Relaxed structures from a DFT study of one added water molecule (whole or as two hydroxyls) in amorphous Ga-Zn oxide (Ga:Zn = 1:5)

They can include metastable forms and reference structures, such as a clean host or a free molecule. Learned potentials proposed many of the starting structures, and made any amorphous part.

A periodic cell (Ga12H2O79Zn60), relaxed in r2SCAN:
153
Lattice="12.4306 0 0 0 12.4306 0 0 0 12.4306" pbc="T T T"
O 6.395 6.339 0.046
O 4.652 3.214 0.148
O 10.94 1.34 0.629
Zn 4.983 5.156 0.646
Zn 5.759 1.696 0.677
O 9.231 6.552 0.72
Ga 7.666 7.495 0.664
O 5.477 10.393 0.807
Zn 0.366 1.449 0.928
Zn 3.079 2.369 0.854
Ga 3.887 11.29 0.916
Zn 10.056 2.955 1.108
Zn 0.436 7.173 1.082
O 0.878 9.088 1.108
Zn 9.89 12.232 1.082
O 4.15 0.676 1.326
O 10.057 10.215 1.52
O 3.849 7.921 1.922
O 0.561 12.146 1.854
O 1.587 2.707 1.983
H 1.457 11.756 1.981
O 11.214 4.267 2.134
Zn 10.347 6.063 2.206
O 7.336 8.49 2.188
Zn 11.736 9.561 2.189
Zn 0.737 4.401 2.343
Zn 5.388 9.084 2.281
O 8.309 12.092 2.263
O 4.57 5.004 2.459
O 1.643 6.09 2.45
Zn 2.327 9.071 2.455
O 3.02 10.896 2.5
O 6.126 1.96 2.638
O 8.847 2.736 2.635
O 11.58 7.51 2.587
Zn 8.452 10.201 2.74
Ga 3.486 6.426 2.887
Ga 7.825 1.245 2.995
Zn 4.699 0.708 3.153
Zn 5.494 3.65 3.439
O 9.07 6.037 3.698
Ga 0.051 12.386 3.662
Zn 11.2 3.08 3.826
Zn 8.53 4.178 3.844
Zn 7.931 7.569 3.81
O 11.097 1.141 3.92
Zn 2.046 2.429 3.922
Zn 0.434 7.011 3.936
O 12.067 10.575 3.933
O 5.237 9.682 4.101
O 1.617 0.631 4.332
O 0.626 3.736 4.338
O 1.758 8.362 4.262
Zn 3.761 10.851 4.403
O 3.845 3.087 4.494
O 8.766 9.217 4.545
O 4.004 6.575 4.682
O 7.815 0.894 4.828
O 6.845 4.031 4.805
O 4.895 0.156 4.927
Zn 10.491 9.913 4.859
O 10.099 3.955 5.22
Zn 9.801 0.881 5.29
Zn 10.178 5.916 5.31
Zn 5.206 8.213 5.259
Zn 3.932 4.771 5.489
O 6.907 7.279 5.476
Zn 0.894 9.672 5.46
O 12.143 6.22 5.604
O 2.483 10.796 5.837
Ga 6.502 0.222 5.934
Zn 4.393 1.928 5.927
Ga 0.659 4.595 5.947
Zn 2.61 7.287 5.906
O 9.71 11.461 5.89
H 8.785 11.2 5.972
Zn 6.589 5.514 6.072
Zn 1.712 0.122 6.209
Zn 7.725 2.975 6.335
O 2.281 5.296 6.405
O 11.594 9.446 6.43
Zn 8.287 8.301 6.458
O 12.343 0.085 6.912
O 6.134 1.876 6.852
O 9.331 1.93 6.874
O 9.707 7.012 6.851
O 2.873 1.514 6.951
O 4.457 8.339 7.042
Zn 10.542 3.431 7.08
Zn 11.61 7.654 7.085
O 1.625 8.393 7.123
O 4.912 4.865 7.251
Zn 3.121 9.737 7.326
O 6.652 11.484 7.311
O 0.126 3.505 7.352
O 7.824 4.706 7.415
Zn 11.154 11.098 7.379
Zn 0.032 1.538 8.12
Zn 3.201 4.94 8.183
O 7.664 8.847 8.248
Zn 9.305 5.728 8.287
Zn 5.701 8.239 8.426
Zn 9.467 0.915 8.466
Zn 8.037 10.72 8.535
Ga 3.237 1.511 8.702
Zn 6.347 4.975 8.668
Zn 6.277 1.926 8.803
O 10.488 4.324 8.801
O 9.821 11.406 8.755
Zn 5.314 11.542 8.821
Zn 0.046 4.946 8.939
O 11.982 6.991 8.882
Zn 1.448 7.698 8.856
O 3.571 10.701 8.908
O 1.902 5.813 9.218
O 4.769 0.886 9.386
O 1.55 1.124 9.39
O 11.067 1.383 9.523
O 3.081 3.263 9.521
O 6.408 6.722 9.461
O 7.973 1.341 9.626
Zn 8.019 7.84 9.918
O 6.237 3.564 9.986
O 9.513 6.598 10.162
O 6.804 11.167 10.176
Zn 10.763 3.09 10.364
Zn 10.942 12.003 10.422
Ga 1.508 2.692 10.479
O 4.977 8.814 10.464
Ga 3.353 9.719 10.456
O 0.153 3.815 10.579
Ga 11.288 7.254 10.575
O 1.941 8.536 10.565
Zn 4.465 3.852 10.758
Ga 7.818 0.049 11
Zn 7.725 2.847 11.027
Zn 5.211 6.962 11.025
O 0.149 11.311 10.977
Zn 1.716 12.305 11.001
Zn 2.003 6.286 11.115
O 11.096 8.912 11.22
O 3.812 5.667 11.462
Zn 6.247 9.895 11.574
O 9.356 11.67 11.602
O 9.382 3.583 11.705
Zn 9.198 5.435 11.657
O 0.161 6.498 11.745
O 7.888 8.753 11.69
Zn 0.494 9.58 11.668
O 3.058 11.064 11.718
O 1.805 1.639 11.962
Zn 9.612 9.72 12.088
O 7.327 1.326 12.216

A periodic cell (Ga12H2O79Zn60), relaxed in HSE06:
153
Lattice="12.4306 0 0 0 12.4306 0 0 0 12.4306" pbc="T T T"
O 6.393 6.338 0.056
O 4.646 3.214 0.155
O 10.941 1.34 0.649
Zn 4.971 5.159 0.65
Zn 5.762 1.705 0.679
O 9.215 6.542 0.723
Ga 7.66 7.492 0.669
Zn 3.079 2.34 0.849
O 5.472 10.39 0.807
Zn 0.367 1.441 0.938
Ga 3.888 11.286 0.911
Zn 10.053 2.958 1.102
Zn 0.437 7.181 1.075
O 0.871 9.093 1.104
Zn 9.878 12.232 1.08
O 4.163 0.665 1.322
O 10.053 10.215 1.52
O 3.84 7.919 1.926
O 0.578 12.151 1.875
O 1.595 2.707 1.983
H 1.47 11.766 2.006
O 11.214 4.267 2.13
Zn 10.341 6.063 2.202
O 7.331 8.484 2.187
Zn 11.733 9.563 2.19
Zn 0.737 4.394 2.338
Zn 5.381 9.082 2.283
O 8.303 12.098 2.267
O 1.644 6.085 2.442
Zn 2.324 9.075 2.448
O 4.579 5.019 2.466
O 3.027 10.898 2.496
O 6.134 1.961 2.637
O 8.842 2.74 2.631
O 11.579 7.505 2.574
Zn 8.45 10.201 2.736
Ga 3.481 6.428 2.889
Ga 7.832 1.25 2.999
Zn 4.733 0.692 3.142
Zn 5.489 3.648 3.441
O 9.071 6.044 3.696
Ga 0.047 12.388 3.672
Zn 11.201 3.082 3.826
Zn 8.533 4.185 3.841
Zn 7.936 7.579 3.814
O 11.1 1.143 3.935
Zn 2.042 2.433 3.922
Zn 0.433 7.009 3.918
O 12.061 10.58 3.934
O 5.229 9.668 4.103
O 1.604 0.64 4.344
O 0.625 3.742 4.335
O 1.749 8.359 4.258
Zn 3.763 10.842 4.406
O 3.848 3.09 4.5
O 8.774 9.227 4.541
O 3.991 6.573 4.682
O 7.816 0.882 4.825
O 6.85 4.034 4.799
O 4.909 0.15 4.92
Zn 10.496 9.921 4.877
O 10.098 3.958 5.218
Zn 9.795 0.875 5.296
Zn 10.179 5.916 5.303
Zn 5.206 8.203 5.268
Zn 3.918 4.775 5.493
O 6.91 7.276 5.475
Zn 0.9 9.67 5.464
O 12.143 6.221 5.593
O 2.486 10.796 5.839
Ga 6.506 0.224 5.936
Zn 4.392 1.91 5.915
Ga 0.65 4.598 5.939
Zn 2.596 7.286 5.902
O 9.71 11.462 5.905
H 8.791 11.198 5.979
Zn 6.595 5.51 6.068
Zn 1.718 0.122 6.212
Zn 7.722 2.981 6.338
O 2.268 5.295 6.402
O 11.599 9.444 6.437
Zn 8.282 8.291 6.463
O 6.136 1.874 6.847
O 9.706 7.006 6.846
O 12.356 0.077 6.932
O 9.33 1.934 6.874
O 2.882 1.513 6.956
O 4.467 8.345 7.049
Zn 10.542 3.43 7.075
Zn 11.6 7.649 7.08
O 1.635 8.399 7.126
O 4.906 4.875 7.247
O 0.121 3.509 7.34
Zn 3.128 9.736 7.325
O 6.655 11.494 7.312
O 7.82 4.71 7.42
Zn 11.164 11.094 7.39
Zn 0.036 1.533 8.13
Zn 3.186 4.931 8.174
Zn 9.307 5.729 8.287
O 7.67 8.848 8.252
Zn 5.704 8.243 8.438
Zn 9.467 0.918 8.467
Zn 8.033 10.722 8.537
Ga 3.238 1.522 8.703
Zn 6.339 4.978 8.664
Zn 6.275 1.925 8.802
O 10.493 4.33 8.791
O 9.819 11.409 8.754
Zn 5.316 11.551 8.828
Zn 0.047 4.946 8.937
O 11.979 6.997 8.879
Zn 1.438 7.7 8.853
O 3.586 10.687 8.912
O 1.9 5.819 9.21
O 4.765 0.894 9.379
O 1.56 1.132 9.393
O 11.064 1.391 9.522
O 3.08 3.264 9.528
O 6.41 6.721 9.464
O 7.969 1.333 9.623
Zn 8.018 7.839 9.925
O 6.237 3.566 9.979
O 9.518 6.6 10.163
O 6.804 11.169 10.184
Zn 10.768 3.102 10.355
Zn 10.94 12.008 10.421
Ga 1.51 2.689 10.482
O 4.974 8.808 10.475
Ga 3.357 9.716 10.457
O 0.162 3.812 10.573
Ga 11.29 7.258 10.571
O 1.945 8.54 10.556
Zn 4.469 3.844 10.765
Ga 7.819 0.048 10.996
Zn 7.726 2.836 11.018
Zn 5.22 6.955 11.031
O 0.15 11.312 10.965
Zn 1.717 12.3 10.998
Zn 2.006 6.291 11.101
O 11.093 8.911 11.214
O 3.814 5.664 11.459
Zn 6.247 9.89 11.576
O 9.353 11.672 11.6
O 9.377 3.588 11.692
Zn 9.191 5.439 11.656
O 0.16 6.504 11.737
O 7.887 8.748 11.698
Zn 0.492 9.581 11.656
O 3.063 11.06 11.715
O 1.797 1.637 11.959
Zn 9.614 9.72 12.089
O 7.315 1.322 12.201

A periodic cell (Ga12O78Zn60), relaxed in r2SCAN:
150
Lattice="12.4306 0 0 0 12.4306 0 0 0 12.4306" pbc="T T T"
O 6.439 6.28 0.063
O 4.683 3.185 0.198
Zn 5.778 1.641 0.726
Zn 5.009 5.14 0.683
O 9.273 6.468 0.744
Ga 7.718 7.434 0.675
O 11.016 1.247 0.928
Zn 0.358 1.647 0.946
Zn 3.114 2.334 0.88
O 5.488 10.339 0.901
Ga 3.9 11.241 1
Zn 10.024 2.894 1.165
Zn 0.437 7.182 1.162
Zn 9.894 12.148 1.218
O 0.839 9.114 1.258
O 4.146 0.643 1.358
O 10.065 10.151 1.614
O 1.616 2.682 2.025
O 3.822 7.907 1.998
O 11.207 4.176 2.209
O 7.346 8.405 2.203
Zn 10.355 5.992 2.255
Zn 5.402 9.02 2.343
Zn 0.711 4.371 2.449
Zn 11.7 9.52 2.392
O 8.306 12.027 2.377
O 4.58 4.992 2.496
O 1.633 6.048 2.525
Zn 2.323 9.096 2.553
O 3.151 10.847 2.629
O 6.093 1.905 2.698
O 8.828 2.678 2.694
O 11.57 7.456 2.663
Zn 8.441 10.122 2.827
Ga 3.477 6.397 2.936
Ga 7.795 1.193 3.058
Zn 4.651 0.648 3.206
Zn 5.477 3.611 3.465
O 9.07 5.952 3.729
Zn 7.918 7.473 3.814
Zn 11.108 3.007 3.93
Zn 8.491 4.115 3.911
Zn 2.038 2.399 3.978
Zn 0.421 6.967 4.012
O 11.996 10.663 4.102
O 5.38 9.605 4.181
O 10.94 1.113 4.258
O 1.725 8.337 4.332
O 1.591 0.605 4.366
O 0.58 3.66 4.395
O 3.821 3.085 4.538
O 8.804 9.088 4.546
Zn 3.888 10.735 4.472
Ga 12.321 0.003 4.635
O 3.986 6.555 4.738
O 7.706 0.887 4.894
O 6.806 3.967 4.867
O 4.82 0.15 5.007
Zn 10.386 9.971 5.07
O 10.038 3.924 5.313
Zn 5.242 8.14 5.339
Zn 10.159 5.873 5.36
Zn 9.555 0.615 5.503
Zn 3.933 4.766 5.547
O 6.931 7.186 5.502
Zn 0.915 9.626 5.565
O 12.135 6.163 5.67
O 2.573 10.699 5.888
Ga 6.434 0.164 6.004
Zn 4.473 2.037 5.999
Ga 0.648 4.538 5.998
Zn 2.592 7.248 5.956
Zn 6.599 5.45 6.141
Zn 2.124 0.079 6.198
O 9.526 11.289 6.264
Zn 7.73 2.926 6.407
Zn 8.308 8.26 6.434
O 2.267 5.25 6.459
O 11.641 9.406 6.527
O 0.048 0.007 6.65
O 6.141 1.84 6.947
O 9.71 6.966 6.9
O 2.936 1.576 7.025
O 9.293 1.876 7.007
Zn 10.527 3.359 7.136
O 4.539 8.299 7.125
Zn 11.583 7.611 7.156
O 1.697 8.37 7.205
O 4.91 4.803 7.317
O 0.126 3.411 7.38
Zn 3.21 9.678 7.425
Zn 11.196 11.1 7.415
O 6.58 11.456 7.389
O 7.828 4.659 7.484
Zn 8.349 10.762 7.867
Zn 0.12 1.45 8.018
Zn 3.202 4.906 8.242
O 7.774 8.907 8.224
Zn 9.295 5.701 8.346
Zn 5.829 8.307 8.473
Zn 9.508 0.849 8.589
Zn 6.364 4.976 8.741
Ga 3.299 1.471 8.783
O 10.519 4.313 8.833
Zn 6.332 1.879 8.891
O 12.011 6.976 8.946
Zn 1.466 7.677 8.931
O 9.969 11.363 8.892
Zn 0.054 4.926 9.003
O 3.602 10.696 8.988
Zn 5.404 11.492 8.999
O 1.906 5.776 9.28
O 1.584 1.038 9.401
O 4.811 0.868 9.495
O 11.201 1.336 9.492
O 6.523 6.747 9.472
O 3.083 3.216 9.587
O 8.021 1.308 9.731
Zn 8.127 7.936 9.911
O 6.272 3.55 10.049
O 9.555 6.595 10.208
Zn 10.789 3.031 10.335
O 6.735 11.182 10.393
Ga 1.493 2.629 10.478
O 5.013 8.776 10.515
Ga 3.397 9.684 10.522
Zn 10.999 11.939 10.506
O 0.162 3.775 10.638
Ga 11.325 7.252 10.643
O 1.949 8.535 10.639
Zn 4.487 3.814 10.806
Zn 5.295 6.918 11.021
Zn 7.745 2.813 11.11
Zn 1.77 12.264 11.061
Ga 7.841 12.427 11.095
Zn 2.041 6.266 11.178
O 11.146 8.92 11.269
O 0.149 11.389 11.329
O 3.859 5.65 11.482
O 9.456 3.511 11.742
Zn 9.263 5.374 11.658
O 7.947 8.721 11.736
Zn 6.276 9.847 11.681
O 9.409 11.677 11.721
O 0.202 6.498 11.82
Zn 0.528 9.575 11.788
O 3.074 11.012 11.799
O 1.787 1.625 12.008
Zn 9.651 9.712 12.152
O 7.389 1.313 12.323

A periodic cell (Ga12H2O79Zn60), relaxed in r2SCAN:
153
Lattice="12.4306 0 0 0 12.4306 0 0 0 12.4306" pbc="T T T"
O 6.168 6.554 0.125
O 4.763 3.161 0.185
Zn 5.103 5.071 0.713
Ga 7.579 7.539 0.702
Zn 5.851 1.655 0.798
Zn 0.408 1.513 0.917
Zn 3.168 2.42 0.933
O 8.95 6.311 0.868
O 5.536 10.376 0.855
Ga 3.951 11.305 1
Zn 10.162 2.919 1.089
Zn 0.506 7.137 1.079
O 0.857 9.07 1.136
Zn 10.11 11.99 1.316
O 4.212 0.693 1.421
H 7.839 5.053 1.388
O 9.979 9.963 1.538
O 7.222 4.328 1.664
H 7.781 3.528 1.775
O 11.866 0.143 1.872
O 1.622 2.691 2.007
O 3.811 7.897 1.963
O 11.179 4.189 2.247
Zn 10.312 5.995 2.241
Zn 11.69 9.426 2.192
O 7.313 8.462 2.282
Zn 5.339 9.058 2.33
O 8.423 12.011 2.297
Zn 0.684 4.33 2.446
O 4.454 4.895 2.482
O 1.614 6.024 2.466
Zn 2.311 9.089 2.471
O 11.571 7.412 2.571
O 3.149 10.824 2.571
O 9.022 2.584 2.735
O 6.287 1.874 2.777
Zn 8.372 10.131 2.757
Ga 3.464 6.38 2.888
Zn 4.739 0.75 3.239
Ga 7.967 1.1 3.161
Zn 5.59 3.657 3.418
Ga 12.242 12.388 3.658
O 9.089 6.022 3.784
Zn 2.059 2.333 3.924
Zn 8.6 4.125 3.95
Zn 0.44 6.948 3.924
Zn 7.93 7.543 3.883
O 12.001 10.519 3.914
Zn 11.105 2.888 4.024
O 1.456 0.551 4.223
O 5.319 9.63 4.17
O 1.733 8.32 4.265
O 0.576 3.583 4.386
Zn 3.837 10.797 4.442
O 10.924 0.985 4.466
O 3.879 2.989 4.47
O 3.992 6.545 4.694
O 8.757 9.251 4.654
Zn 10.499 9.762 4.829
O 7.894 0.487 4.934
O 6.889 3.983 4.869
O 4.859 0.126 4.982
O 10.113 3.972 5.342
Zn 5.191 8.164 5.32
Zn 3.942 4.713 5.431
Zn 10.211 5.921 5.379
Zn 0.914 9.679 5.39
O 6.92 7.267 5.544
O 12.191 6.177 5.613
Zn 9.656 0.562 5.812
O 2.495 10.752 5.83
Ga 0.664 4.525 5.945
Zn 2.59 7.237 5.944
Ga 6.449 0.098 5.985
Zn 4.449 1.943 5.975
Zn 1.767 0.11 6.098
Zn 6.585 5.499 6.109
O 2.302 5.209 6.377
O 11.584 9.47 6.401
Zn 7.693 3.038 6.481
Zn 8.314 8.257 6.537
O 2.881 1.495 6.933
O 6.179 1.8 6.884
O 9.806 7.048 6.911
O 0.082 0.048 7.038
O 9.243 2.019 7.031
Zn 11.774 7.654 7.085
O 1.543 8.331 7.145
O 4.377 8.275 7.085
Zn 10.524 3.439 7.217
O 4.958 4.803 7.214
O 6.385 11.347 7.333
O 0.122 3.492 7.392
Zn 3.067 9.712 7.361
Zn 11.341 11.096 7.354
O 7.86 4.789 7.496
O 9.522 11.66 7.577
Zn 0.11 1.564 8.155
Zn 3.25 4.898 8.156
Zn 9.395 5.753 8.345
O 7.631 8.831 8.291
Zn 7.957 10.734 8.278
Zn 5.64 8.23 8.47
Zn 9.521 0.948 8.614
Ga 3.271 1.466 8.684
Zn 6.352 4.993 8.72
Zn 6.318 1.865 8.85
Zn 0.084 4.958 8.897
O 12.027 6.981 8.901
O 3.52 10.73 8.913
Zn 5.289 11.51 8.948
O 10.556 4.341 8.96
Zn 1.511 7.711 8.965
O 1.968 5.83 9.168
O 4.783 0.874 9.441
O 1.603 1.118 9.443
O 11.125 1.445 9.524
O 3.175 3.24 9.477
O 6.311 6.72 9.545
O 7.997 1.276 9.71
O 6.283 3.528 9.981
Zn 7.931 7.839 9.968
O 9.516 6.691 10.189
O 6.911 11.132 10.204
Ga 1.65 2.682 10.512
O 1.826 8.759 10.537
O 4.925 8.829 10.476
Ga 3.325 9.777 10.481
Zn 10.953 3.145 10.614
O 0.429 3.965 10.621
Ga 11.324 7.303 10.566
Zn 4.527 3.789 10.795
Ga 7.882 0.008 11.104
Zn 11.185 0.266 11.122
Zn 7.746 2.833 11.077
Zn 1.803 5.725 11.114
Zn 4.982 6.952 11.06
Zn 1.849 12.327 11.078
O 11.124 8.981 11.154
O 0.19 11.519 11.341
O 3.718 5.52 11.497
Zn 9.207 5.494 11.61
Zn 6.231 9.882 11.587
O 7.907 8.759 11.736
Zn 0.468 9.679 11.708
O 9.499 11.749 11.708
O 9.321 3.663 11.77
O 0.102 6.469 11.764
O 3.196 11.122 11.76
O 1.954 1.668 12.006
Zn 9.635 9.751 12.037
O 7.391 1.311 12.286
O 11.26 1.928 12.285

A periodic cell (Ga12H2O79Zn60), relaxed in HSE06:
153
Lattice="12.4306 0 0 0 12.4306 0 0 0 12.4306" pbc="T T T"
O 6.168 6.546 0.132
O 4.747 3.163 0.193
Zn 5.062 5.084 0.716
Ga 7.572 7.534 0.707
Zn 5.856 1.677 0.8
Zn 0.402 1.507 0.92
Zn 3.164 2.377 0.928
O 8.94 6.309 0.869
O 5.533 10.371 0.854
Ga 3.956 11.3 0.993
Zn 10.159 2.938 1.077
Zn 0.504 7.149 1.073
O 0.851 9.078 1.131
Zn 10.102 11.983 1.321
O 4.227 0.68 1.415
H 7.827 5.045 1.39
O 9.978 9.963 1.536
O 7.229 4.312 1.666
H 7.8 3.53 1.811
O 11.862 0.135 1.877
O 1.621 2.684 2.004
O 3.803 7.896 1.967
O 11.18 4.192 2.241
Zn 10.308 6 2.239
Zn 11.69 9.431 2.196
O 7.31 8.456 2.28
Zn 5.332 9.059 2.333
O 8.423 12.014 2.312
Zn 0.688 4.325 2.439
O 4.461 4.918 2.497
O 1.614 6.024 2.46
Zn 2.309 9.096 2.462
O 11.57 7.414 2.56
O 3.163 10.825 2.566
O 9.011 2.592 2.726
O 6.294 1.87 2.776
Zn 8.376 10.126 2.758
Ga 3.456 6.389 2.897
Zn 4.774 0.726 3.227
Ga 7.974 1.105 3.162
Zn 5.592 3.658 3.415
Ga 12.237 12.386 3.659
O 9.094 6.029 3.784
Zn 2.053 2.336 3.922
Zn 0.441 6.951 3.908
Zn 7.934 7.549 3.886
O 11.993 10.522 3.919
Zn 11.114 2.895 4.026
Zn 8.605 4.133 3.953
O 1.442 0.557 4.228
O 5.311 9.618 4.174
O 1.725 8.324 4.261
O 0.58 3.595 4.384
Zn 3.838 10.791 4.446
O 10.926 0.99 4.46
O 3.881 2.997 4.473
O 3.978 6.547 4.698
O 8.766 9.254 4.65
O 7.895 0.498 4.935
O 6.894 3.987 4.866
Zn 10.506 9.758 4.855
O 4.878 0.12 4.976
O 10.116 3.974 5.34
Zn 5.192 8.154 5.328
Zn 3.93 4.718 5.438
Zn 10.218 5.92 5.373
Zn 0.919 9.678 5.398
O 6.923 7.263 5.543
O 12.195 6.181 5.603
Zn 9.656 0.581 5.809
O 2.496 10.756 5.833
Ga 0.659 4.53 5.941
Zn 2.581 7.239 5.946
Ga 6.457 0.107 5.989
Zn 4.447 1.924 5.958
Zn 1.758 0.111 6.099
Zn 6.591 5.495 6.11
O 2.291 5.21 6.38
O 11.59 9.475 6.419
Zn 7.688 3.041 6.483
Zn 8.311 8.246 6.54
O 2.889 1.49 6.934
O 6.178 1.802 6.883
O 9.807 7.043 6.905
O 0.076 0.044 7.042
O 9.244 2.026 7.031
Zn 11.769 7.652 7.083
O 1.55 8.34 7.149
O 4.385 8.283 7.092
Zn 10.527 3.441 7.215
O 4.953 4.817 7.215
O 6.393 11.366 7.34
O 0.121 3.494 7.381
Zn 3.074 9.716 7.36
Zn 11.35 11.088 7.396
O 7.859 4.79 7.501
O 9.53 11.657 7.587
Zn 0.112 1.557 8.159
Zn 3.235 4.888 8.152
Zn 9.398 5.756 8.348
O 7.639 8.835 8.292
Zn 7.955 10.739 8.283
Zn 5.644 8.233 8.479
Zn 9.517 0.951 8.608
Ga 3.27 1.475 8.679
Zn 6.348 4.992 8.717
Zn 6.316 1.863 8.854
Zn 0.084 4.955 8.899
O 12.022 6.985 8.899
O 3.531 10.719 8.921
O 10.563 4.347 8.951
Zn 1.502 7.708 8.963
Zn 5.289 11.518 8.954
O 1.963 5.831 9.166
O 4.776 0.88 9.434
O 1.61 1.123 9.439
O 11.12 1.446 9.52
O 3.173 3.237 9.483
O 6.317 6.72 9.544
O 7.996 1.267 9.708
O 6.284 3.53 9.979
Zn 7.934 7.84 9.97
O 9.52 6.689 10.192
O 6.91 11.135 10.216
Ga 1.652 2.674 10.512
O 1.829 8.764 10.528
O 4.922 8.824 10.483
Ga 3.328 9.772 10.484
Zn 10.96 3.142 10.609
O 0.439 3.958 10.621
Ga 11.324 7.305 10.56
Zn 4.531 3.777 10.802
Ga 7.882 0.008 11.104
Zn 11.183 0.27 11.123
Zn 7.751 2.822 11.071
Zn 1.801 5.72 11.104
Zn 4.996 6.946 11.063
O 11.118 8.98 11.14
Zn 1.849 12.32 11.072
O 0.188 11.518 11.313
O 3.721 5.516 11.493
Zn 9.202 5.499 11.617
Zn 6.232 9.874 11.588
O 7.906 8.749 11.743
Zn 0.465 9.679 11.693
O 9.495 11.75 11.706
O 9.325 3.667 11.75
O 0.098 6.474 11.758
O 3.195 11.114 11.761
O 1.946 1.658 12
Zn 9.636 9.749 12.037
O 7.38 1.306 12.274
O 11.259 1.927 12.29
